Relaxed structures: Al0.8125Ga0.1875N/In0.25Al0.1875Ga0.5625N on GaN(0001)

Each layer is strained to the substrate's lattice, and an alloy is one quasirandom cell.

A superlattice of the two layers (Al24Ga18In6N48), relaxed in r2SCAN:
96
Lattice="6.364 0 0 -3.182 5.5114 0 0 0 30.9311" pbc="T T T"
N -0.051 3.642 0.522
N 1.532 0.876 0.612
N 4.811 0.919 0.595
N 3.208 3.688 0.774
Al -0.008 1.837 1.196
Ga 3.171 1.801 1.223
Al -1.576 4.584 1.237
Ga 1.552 4.583 1.236
N -0.003 1.84 3.103
N -1.573 4.592 3.13
N 3.18 1.819 3.175
N 1.573 4.591 3.185
Al 1.585 0.913 3.708
Al 4.775 0.919 3.718
Al -0.006 3.666 3.727
Al 3.186 3.67 3.694
N 1.587 0.918 5.593
N 4.776 0.921 5.602
N -0.003 3.668 5.611
N 3.184 3.672 5.588
Al 0.002 1.831 6.176
Al 3.18 1.838 6.168
Al -1.596 4.594 6.166
Al 1.596 4.592 6.164
N -1.625 4.617 8.047
N 0.005 1.797 8.054
N 3.181 1.838 8.066
N 1.628 4.614 8.052
Al 1.594 0.919 8.647
Al 4.775 0.923 8.637
Ga -0.001 3.676 8.646
Al 3.187 3.676 8.639
N 1.565 0.904 10.545
N 4.81 0.947 10.526
N 3.224 3.698 10.529
N -0.03 3.661 10.59
Al 0.008 1.841 11.142
Ga 3.187 1.842 11.166
Al -1.586 4.602 11.151
Ga 1.598 4.601 11.152
N 0.01 1.85 13.029
N -1.577 4.602 13.046
N 3.191 1.846 13.136
N 1.594 4.601 13.101
Al 1.571 0.918 13.639
Al 4.813 0.926 13.641
Al 0.003 3.672 13.645
Al 3.198 3.709 13.641
N 1.464 0.9 15.519
N 4.926 0.906 15.51
N 3.199 3.804 15.512
N 0.008 3.633 15.556
Al 0.009 1.839 16.214
In 3.198 1.84 16.201
Ga -1.571 4.614 16.2
Ga 1.596 4.62 16.175
N 1.49 4.641 18.124
N 0.005 1.881 18.171
N -1.462 4.631 18.164
N 3.21 1.759 18.296
Ga 1.606 0.926 18.839
Al 0.03 3.698 18.791
Ga 4.786 0.901 18.879
In 3.179 3.718 18.947
N 0.157 3.756 20.686
N 1.692 0.968 20.772
N 4.702 0.815 20.873
N 3.075 3.646 21.076
Ga 3.189 1.807 21.583
In 0.01 1.863 21.563
In -1.521 4.595 21.623
Al 1.567 4.589 21.564
N 1.546 4.586 23.51
N 3.166 1.816 23.602
N -0.011 1.845 23.693
N -1.586 4.587 23.747
Ga 4.766 0.891 24.247
Ga 3.14 3.68 24.224
Ga 1.569 0.92 24.304
Ga 0.009 3.67 24.323
N 1.448 0.893 26.238
N 4.889 0.876 26.201
N 3.151 3.779 26.191
N -0.007 3.621 26.282
Al -0.018 1.822 26.895
In 3.176 1.823 26.917
Ga -1.602 4.597 26.864
Ga 1.564 4.6 26.893
N -0.019 1.869 28.843
N -1.48 4.621 28.828
N 1.446 4.623 28.851
N 3.163 1.724 29.019
Al -0.023 3.668 29.503
Ga 1.551 0.894 29.561
Ga 4.777 0.901 29.564
In 3.17 3.708 29.593

A superlattice of the two layers (Al26Ga15In7N48), relaxed in r2SCAN:
96
Lattice="6.364 0 0 -3.182 5.5114 0 0 0 30.9311" pbc="T T T"
N 3.159 1.808 0.636
N 1.545 4.582 0.583
N -0.016 1.831 0.782
N -1.6 4.584 0.808
Al 4.739 0.894 1.242
Al 3.14 3.654 1.217
Al 1.586 0.915 1.293
Al -0.003 3.671 1.298
N 4.747 0.9 3.134
N 3.15 3.656 3.12
N 1.585 0.917 3.164
N -0.003 3.668 3.172
Al -0.016 1.823 3.706
Al 3.167 1.829 3.726
Al -1.613 4.582 3.695
Al 1.58 4.583 3.728
N -0.012 1.788 5.589
N 3.173 1.831 5.617
N -1.639 4.604 5.581
N 1.617 4.605 5.606
Al 1.578 0.908 6.178
Al 4.766 0.914 6.183
Ga -0.016 3.665 6.189
Al 3.178 3.668 6.183
N 1.553 0.892 8.075
N 4.804 0.936 8.066
N -0.039 3.651 8.138
N 3.216 3.69 8.066
Al 0 1.827 8.683
Ga 3.177 1.833 8.685
Al -1.599 4.594 8.691
Ga 1.595 4.591 8.692
N 0.005 1.832 10.572
N 3.184 1.837 10.64
N -1.592 4.594 10.585
N 1.598 4.592 10.642
Al 1.584 0.916 11.171
Al 4.788 0.923 11.171
Al -0.003 3.665 11.159
Al 3.193 3.678 11.188
N 4.795 0.926 13.048
N 0.004 3.665 13.044
N 1.587 0.921 13.058
N 3.195 3.68 13.077
Al 3.197 1.825 13.601
Al -1.568 4.598 13.631
Al 1.587 4.604 13.606
Al 0.003 1.841 13.652
N 3.209 1.745 15.461
N -1.465 4.618 15.511
N 1.492 4.631 15.472
N 0.002 1.879 15.568
Ga 1.627 0.925 16.141
Al 0.031 3.703 16.147
Ga 4.761 0.902 16.188
In 3.178 3.673 16.248
N 0.163 3.767 18.026
N 1.72 0.988 18.071
N 4.697 0.829 18.181
N 3.083 3.652 18.378
Ga 3.2 1.822 18.912
In 0.022 1.863 18.856
In -1.519 4.615 18.924
Al 1.577 4.601 18.874
N 1.562 4.6 20.816
N 3.179 1.829 20.919
N 0.007 1.857 20.991
N -1.57 4.602 21.049
Ga 4.786 0.905 21.548
Ga 3.157 3.696 21.525
Ga 1.58 0.931 21.615
Ga 0.023 3.681 21.625
N 4.912 0.891 23.495
N 3.172 3.8 23.483
N 1.466 0.906 23.554
N 0.01 3.635 23.59
Al -0.005 1.834 24.207
In 3.203 1.847 24.198
Ga -1.588 4.608 24.179
Ga 1.59 4.618 24.186
N 1.48 4.638 26.127
N -0.013 1.875 26.162
N -1.477 4.622 26.15
N 3.201 1.754 26.293
Ga 1.59 0.919 26.821
Al 0.017 3.692 26.782
Ga 4.775 0.897 26.88
In 3.168 3.713 26.943
N 0.149 3.748 28.681
N 1.677 0.963 28.753
N 4.696 0.809 28.869
N 3.063 3.641 29.069
Ga 3.177 1.799 29.563
In 0.003 1.856 29.565
In -1.533 4.593 29.605
Al 1.558 4.584 29.564
